Relaxed structures: RbInAs

In RbInAs, one In atom in 12 was replaced by Si, Ge or Pb. All runs used one cell of 36 atoms, in which the atoms and the lattice relaxed.

RbInAs (C2/m), relaxed in r2SCAN:
{"group": "C2/m", "cell": {"a": 11.4, "b": 4.407, "c": 8.101, "beta": 100.22}, "sites": [["As", "4i", 0.1825, 0, 0.788], ["In", "4i", 0.1213, 0.5, 0.9549], ["Rb", "4i", 0.119, 0, 0.3317]]}

Si substituting for In in RbInAs (C2/m), 1 in 12, relaxed in r2SCAN:
36
Lattice="-4.266 6.6827 -7.935 -4.266 -6.6827 -7.935 -11.2731 0 0.0332" pbc="T T T"
Si -15.74 0 -15.546
As -10.975 0 -14.183
Rb -7.716 0 -13.236
Rb -10.782 -4.419 -10.565
Rb -10.782 4.419 -10.565
Rb -16.439 -2.224 -10.542
Rb -10.798 0 -10.535
Rb -16.439 2.224 -10.542
As -7.595 -4.489 -9.597
As -13.201 -2.227 -9.562
As -7.546 0 -9.611
As -13.201 2.227 -9.562
As -7.595 4.489 -9.597
In -14.128 -4.45 -8.28
In -8.464 -2.226 -8.292
In -8.464 2.226 -8.292
In -14.128 4.45 -8.28
In -14.104 0 -8.237
In -5.738 -4.478 -7.561
In -5.679 0 -7.559
In -5.738 4.478 -7.561
In -11.312 -2.242 -7.542
In -11.312 2.242 -7.542
As -12.145 -4.68 -6.357
As -12.145 4.68 -6.357
As -6.594 -2.232 -6.247
As -12.227 0 -6.192
As -6.594 2.232 -6.247
Rb -3.331 -2.292 -5.323
Rb -8.98 0 -5.28
Rb -3.331 2.292 -5.323
Rb -9.008 -4.423 -5.245
Rb -9.008 4.423 -5.245
Rb -12.111 0 -2.562
As -8.786 0 -1.56
In -4.355 0 -0.339

Si substituting for In in RbInAs (C2/m), 1 in 12, relaxed in PBEsol:
36
Lattice="-4.2256 6.6219 -7.8422 -4.2256 -6.6219 -7.8422 -11.1713 0 0.0354" pbc="T T T"
Si -15.582 0 -15.366
As -10.871 0 -13.991
Rb -7.645 0 -13.099
Rb -10.684 -4.38 -10.423
Rb -16.292 -2.202 -10.396
Rb -10.701 0 -10.392
Rb -16.292 2.202 -10.396
Rb -10.684 4.38 -10.423
As -7.525 -4.451 -9.509
As -13.083 -2.208 -9.474
As -7.481 0 -9.521
As -13.083 2.208 -9.474
As -7.525 4.451 -9.509
In -14.005 -4.41 -8.182
In -8.381 -2.208 -8.192
In -8.381 2.208 -8.192
In -14.005 4.41 -8.182
In -13.978 0 -8.143
In -5.685 -4.438 -7.469
In -11.206 -2.224 -7.459
In -5.628 0 -7.468
In -11.206 2.224 -7.459
In -5.685 4.438 -7.469
As -12.032 -4.635 -6.258
As -12.032 4.635 -6.258
As -6.529 -2.212 -6.145
As -12.113 0 -6.101
As -6.529 2.212 -6.145
Rb -3.297 -2.267 -5.278
Rb -3.297 2.267 -5.278
Rb -8.922 -4.38 -5.195
Rb -8.895 0 -5.237
Rb -8.922 4.38 -5.195
Rb -12.002 0 -2.514
As -8.711 0 -1.561
In -4.316 0 -0.33

Ge substituting for In in RbInAs (C2/m), 1 in 12, relaxed in r2SCAN:
36
Lattice="-4.2745 6.6873 -7.9282 -4.2745 -6.6873 -7.9282 -11.3131 0 0.0427" pbc="T T T"
Ge -15.737 0 -15.485
As -10.952 0 -14.188
Rb -7.674 0 -13.255
Rb -10.824 -4.441 -10.521
Rb -16.487 -2.219 -10.531
Rb -10.821 0 -10.539
Rb -16.487 2.219 -10.531
Rb -10.824 4.441 -10.521
As -7.603 -4.455 -9.589
As -13.237 -2.218 -9.57
As -7.566 0 -9.604
As -13.237 2.218 -9.57
As -7.603 4.455 -9.589
In -14.152 -4.431 -8.253
In -8.505 -2.209 -8.274
In -8.505 2.209 -8.274
In -14.152 4.431 -8.253
In -14.15 0 -8.233
In -5.729 -4.453 -7.563
In -5.697 0 -7.557
In -5.729 4.453 -7.563
In -11.365 -2.219 -7.527
In -11.365 2.219 -7.527
As -12.215 -4.552 -6.295
As -12.215 4.552 -6.295
As -6.627 -2.225 -6.237
As -12.279 0 -6.182
As -6.627 2.225 -6.237
Rb -9.03 -4.444 -5.273
Rb -3.368 -2.256 -5.297
Rb -9.022 0 -5.26
Rb -3.368 2.256 -5.297
Rb -9.03 4.444 -5.273
Rb -12.174 0 -2.543
As -8.883 0 -1.571
In -4.279 0 -0.371

Ge substituting for In in RbInAs (C2/m), 1 in 12, relaxed in PBEsol:
36
Lattice="-4.2332 6.6371 -7.8282 -4.2332 -6.6371 -7.8282 -11.2045 0 0.0426" pbc="T T T"
Ge -15.58 0 -15.296
As -10.85 0 -13.985
Rb -7.603 0 -13.102
Rb -10.723 -4.405 -10.373
Rb -16.333 -2.202 -10.375
Rb -10.722 0 -10.383
Rb -16.333 2.202 -10.375
Rb -10.723 4.405 -10.373
As -7.533 -4.427 -9.487
As -13.112 -2.203 -9.471
As -7.496 0 -9.503
As -13.112 2.203 -9.471
As -7.533 4.427 -9.487
In -14.018 -4.402 -8.153
In -8.423 -2.195 -8.171
In -8.423 2.195 -8.171
In -14.018 4.402 -8.153
In -14.013 0 -8.13
In -5.672 -4.422 -7.465
In -5.64 0 -7.46
In -5.672 4.422 -7.465
In -11.256 -2.205 -7.431
In -11.256 2.205 -7.431
As -12.092 -4.528 -6.196
As -12.092 4.528 -6.196
As -6.56 -2.209 -6.137
As -12.158 0 -6.081
As -6.56 2.209 -6.137
Rb -3.33 -2.241 -5.251
Rb -3.33 2.241 -5.251
Rb -8.937 -4.403 -5.219
Rb -8.93 0 -5.219
Rb -8.937 4.403 -5.219
Rb -12.06 0 -2.493
As -8.8 0 -1.58
In -4.246 0 -0.362

Pb substituting for In in RbInAs (C2/m), 1 in 12, relaxed in r2SCAN:
36
Lattice="-4.2932 6.712 -7.9367 -4.2932 -6.712 -7.9367 -11.4094 0 0.0682" pbc="T T T"
Pb -15.747 0 -15.363
As -10.932 0 -14.208
Rb -7.656 0 -13.28
Rb -10.889 0 -10.565
Rb -10.898 -4.467 -10.515
Rb -16.597 -2.216 -10.504
Rb -16.597 2.216 -10.504
Rb -10.898 4.467 -10.515
As -7.609 -4.426 -9.609
As -13.325 -2.221 -9.592
As -7.624 0 -9.61
As -13.325 2.221 -9.592
As -7.609 4.426 -9.609
In -8.566 -2.209 -8.276
In -8.566 2.209 -8.276
In -14.241 -4.417 -8.227
In -14.253 0 -8.249
In -14.241 4.417 -8.227
In -5.73 -4.436 -7.571
In -5.744 0 -7.576
In -5.73 4.436 -7.571
In -11.458 -2.188 -7.541
In -11.458 2.188 -7.541
As -12.407 -4.325 -6.151
As -6.686 -2.222 -6.245
As -12.377 0 -6.201
As -6.686 2.222 -6.245
As -12.407 4.325 -6.151
Rb -9.086 -4.461 -5.305
Rb -3.444 -2.17 -5.277
Rb -9.108 0 -5.259
Rb -3.444 2.17 -5.277
Rb -9.086 4.461 -5.305
Rb -12.299 0 -2.543
As -9.067 0 -1.599
In -4.133 0 -0.417

Pb substituting for In in RbInAs (C2/m), 1 in 12, relaxed in PBEsol:
36
Lattice="-4.2512 6.6654 -7.8416 -4.2512 -6.6654 -7.8416 -11.2923 0 0.0644" pbc="T T T"
Pb -15.581 0 -15.199
As -10.829 0 -14.012
Rb -7.584 0 -13.131
Rb -10.794 -4.429 -10.384
Rb -16.435 -2.202 -10.358
Rb -10.786 0 -10.415
Rb -16.435 2.202 -10.358
Rb -10.794 4.429 -10.384
As -7.544 -4.4 -9.511
As -13.195 -2.206 -9.495
As -7.55 0 -9.516
As -13.195 2.206 -9.495
As -7.544 4.4 -9.511
In -8.482 -2.192 -8.176
In -8.482 2.192 -8.176
In -14.098 -4.394 -8.137
In -14.111 0 -8.149
In -14.098 4.394 -8.137
In -5.674 -4.408 -7.477
In -5.683 0 -7.483
In -5.674 4.408 -7.477
In -11.342 -2.176 -7.45
In -11.342 2.176 -7.45
As -6.614 -2.207 -6.151
As -6.614 2.207 -6.151
As -12.272 -4.319 -6.066
As -12.251 0 -6.102
As -12.272 4.319 -6.066
Rb -8.99 -4.422 -5.251
Rb -8.99 4.422 -5.251
Rb -3.4 -2.166 -5.239
Rb -9.011 0 -5.221
Rb -3.4 2.166 -5.239
Rb -12.178 0 -2.496
As -8.973 0 -1.615
In -4.088 0 -0.408
